Relaxed structures: C2/c Nb2O5(100) on P63/mmc WSe2(0001)

2 cells of Nb2O5(100) on 6 of WSe2(0001), with [001] along [1-100]; the film is strained by +3.1% and +1.7% in the plane and −1.7% along its normal. The learned potential PET-MAD placed the film on the substrate, for up to three pairs of terminations. DFT then relaxed up to 6 Å on each side of the interface, with the rest of the substrate held and the rest of the film rigid, and the same atoms of each slab alone.

The interface (24 Nb, 60 O, 48 Se and 24 W atoms), relaxed in r2SCAN+rVV10:
156
Lattice="0 5.7146 0 -9.8979 0 0 0 0 56" pbc="T T F"
Se -8.242 0.946 6.555
Se -4.942 0.946 6.555
Se -1.643 0.946 6.555
Se -9.892 3.803 6.555
Se -6.592 3.803 6.555
Se -3.293 3.803 6.555
W -9.894 1.898 8.219
W -6.595 1.898 8.219
W -3.296 1.898 8.219
W -8.245 4.755 8.219
W -4.945 4.755 8.219
W -1.646 4.755 8.219
Se -8.245 0.945 9.879
Se -4.945 0.945 9.879
Se -1.646 0.945 9.879
Se -9.894 3.803 9.879
Se -6.595 3.803 9.879
Se -3.296 3.803 9.879
Se -6.599 1.905 13.195
Se -3.299 1.905 13.195
Se 0 1.905 13.195
Se -8.248 4.762 13.195
Se -4.949 4.762 13.195
Se -1.65 4.762 13.195
W -8.248 0.952 14.861
W -4.949 0.952 14.861
W -1.65 0.952 14.861
W -6.599 3.81 14.861
W -3.299 3.81 14.861
W 0 3.81 14.861
Se -6.599 1.905 16.528
Se -3.299 1.905 16.528
Se 0 1.905 16.528
Se -8.248 4.762 16.528
Se -4.949 4.762 16.528
Se -1.65 4.762 16.528
Se -8.248 0.952 19.737
Se -4.949 0.952 19.737
Se -1.65 0.952 19.737
Se -6.599 3.81 19.737
Se -3.299 3.81 19.737
Se 0 3.81 19.737
W -6.599 1.905 21.403
W -3.299 1.905 21.403
W 0 1.905 21.403
W -8.248 4.762 21.403
W -4.949 4.762 21.403
W -1.65 4.762 21.403
Se -8.248 0.952 23.069
Se -4.949 0.952 23.069
Se -1.65 0.952 23.069
Se -6.599 3.81 23.069
Se -3.299 3.81 23.069
Se 0 3.81 23.069
Se -4.953 2.838 26.349
Se -3.3 5.695 26.349
Se -8.257 2.848 26.384
Se -1.643 2.833 26.366
Se -9.893 5.705 26.383
Se -6.61 5.69 26.367
W -6.592 1.882 28.021
W -3.305 1.885 28.017
W -4.947 4.743 28.018
W -1.661 4.739 28.02
W -0.007 1.892 28.054
W -8.246 4.75 28.054
Se -8.221 2.836 29.695
Se -4.956 2.84 29.674
Se -1.676 2.844 29.71
Se -6.577 5.701 29.711
Se -3.296 5.697 29.675
Se -0.033 5.694 29.693
O -4.052 1.362 32.313
O -4.235 4.219 32.314
O -8.987 1.356 32.351
O -9.201 4.213 32.35
Nb -5.28 0.162 33.026
Nb -0.328 0.162 33.032
O -6.576 1.49 33.048
O -1.635 1.485 33.041
Nb -7.96 3.019 33.029
Nb -3.009 3.019 33.028
O -6.654 4.342 33.039
O -1.712 4.347 33.051
O -4.725 0.047 34.831
O -9.679 0.051 34.841
O -8.505 2.907 34.839
O -3.565 2.904 34.833
O -6.882 0.98 36.167
O -1.936 0.981 36.169
O -6.351 3.837 36.169
O -1.405 3.836 36.167
Nb -7.859 2.431 36.564
Nb -2.911 2.433 36.561
Nb -5.375 5.289 36.562
Nb -0.427 5.286 36.566
O -9.424 1.542 37.334
O -4.476 1.544 37.333
O -8.761 4.397 37.335
O -3.812 4.399 37.334
O -6.957 2.65 38.431
O -2.009 2.65 38.431
O -6.279 5.507 38.424
O -1.33 5.507 38.424
Nb -5.383 1.771 39.194
Nb -0.434 1.771 39.194
Nb -7.852 4.626 39.198
Nb -2.903 4.626 39.198
O -8.792 0.386 39.585
O -3.843 0.386 39.585
O -9.388 3.241 39.589
O -4.439 3.241 39.589
O -6.044 1.243 40.911
O -1.095 1.243 40.911
O -7.19 4.108 40.915
O -2.241 4.108 40.915
O -8.789 2.104 42.238
O -3.84 2.104 42.238
O -9.393 4.964 42.24
O -4.444 4.964 42.24
Nb -5.38 0.725 42.626
Nb -0.431 0.725 42.626
Nb -7.854 3.581 42.632
Nb -2.905 3.581 42.632
O -6.28 2.699 43.399
O -1.331 2.699 43.399
O -6.958 5.566 43.397
O -2.009 5.566 43.397
O -9.432 0.941 44.494
O -4.483 0.941 44.494
O -8.754 3.798 44.487
O -3.804 3.798 44.487
Nb -7.853 0.075 45.25
Nb -2.904 0.075 45.25
Nb -5.381 2.93 45.251
Nb -0.432 2.93 45.251
O -6.887 1.52 45.659
O -1.938 1.52 45.659
O -6.349 4.376 45.654
O -1.4 4.376 45.654
O -9.683 2.458 46.993
O -4.734 2.458 46.993
O -8.501 5.314 46.991
O -3.552 5.314 46.991
O -6.588 1.054 48.827
O -1.639 1.054 48.827
Nb -5.269 2.361 48.794
Nb -0.32 2.361 48.794
O -6.647 3.913 48.823
O -1.698 3.913 48.823
Nb -7.971 5.218 48.792
Nb -3.022 5.218 48.792
O -9.005 1.158 49.523
O -4.056 1.158 49.523
O -9.179 4.015 49.528
O -4.23 4.015 49.528

The strained slab of C2/c Nb2O5(100) alone (24 Nb and 60 O atoms), relaxed in r2SCAN+rVV10:
84
Lattice="0 5.7146 0 -9.8979 0 0 0 0 30.72" pbc="T T F"
O -9.011 1.323 6.748
O -4.062 1.323 6.748
O -9.179 4.18 6.749
O -4.23 4.18 6.749
Nb -5.269 0.127 7.477
Nb -0.32 0.127 7.477
O -6.595 1.426 7.485
O -1.646 1.426 7.485
Nb -7.971 2.984 7.477
Nb -3.022 2.984 7.477
O -6.645 4.284 7.484
O -1.696 4.284 7.485
O -9.668 0.038 9.284
O -4.719 0.038 9.284
O -8.518 2.894 9.285
O -3.569 2.894 9.285
O -6.877 0.986 10.62
O -1.928 0.985 10.619
O -6.356 3.841 10.62
O -1.407 3.841 10.62
Nb -7.857 2.434 11.015
Nb -2.908 2.433 11.015
Nb -5.374 5.289 11.016
Nb -0.425 5.289 11.016
O -9.42 1.542 11.784
O -4.471 1.542 11.784
O -8.762 4.398 11.785
O -3.813 4.398 11.785
O -6.955 2.651 12.884
O -2.006 2.651 12.884
O -6.277 5.508 12.877
O -1.328 5.508 12.877
Nb -5.381 1.773 13.646
Nb -0.432 1.773 13.646
Nb -7.85 4.628 13.65
Nb -2.901 4.628 13.65
O -8.79 0.388 14.037
O -3.841 0.388 14.037
O -9.386 3.242 14.041
O -4.437 3.242 14.041
O -6.042 1.245 15.363
O -1.093 1.245 15.363
O -7.188 4.109 15.368
O -2.239 4.109 15.368
O -8.787 2.106 16.691
O -3.838 2.106 16.691
O -9.39 4.965 16.693
O -4.441 4.965 16.693
Nb -5.378 0.727 17.079
Nb -0.429 0.727 17.079
Nb -7.852 3.583 17.084
Nb -2.903 3.583 17.084
O -6.955 5.567 17.85
O -2.006 5.567 17.85
O -6.278 2.7 17.851
O -1.329 2.7 17.851
O -9.43 0.942 18.947
O -4.481 0.942 18.947
O -8.751 3.799 18.94
O -3.802 3.799 18.94
Nb -7.851 0.077 19.702
Nb -2.902 0.077 19.702
Nb -5.379 2.931 19.704
Nb -0.43 2.931 19.704
O -6.885 1.522 20.112
O -1.936 1.522 20.112
O -6.347 4.377 20.107
O -1.398 4.377 20.107
O -9.681 2.459 21.445
O -4.732 2.459 21.445
O -8.499 5.315 21.444
O -3.55 5.315 21.444
Nb -5.267 2.363 23.246
Nb -0.318 2.363 23.246
Nb -7.969 5.219 23.245
Nb -3.02 5.219 23.245
O -6.585 1.056 23.28
O -1.637 1.056 23.28
O -6.645 3.914 23.276
O -1.696 3.914 23.276
O -9.003 1.159 23.976
O -4.054 1.159 23.976
O -9.177 4.016 23.98
O -4.228 4.016 23.98
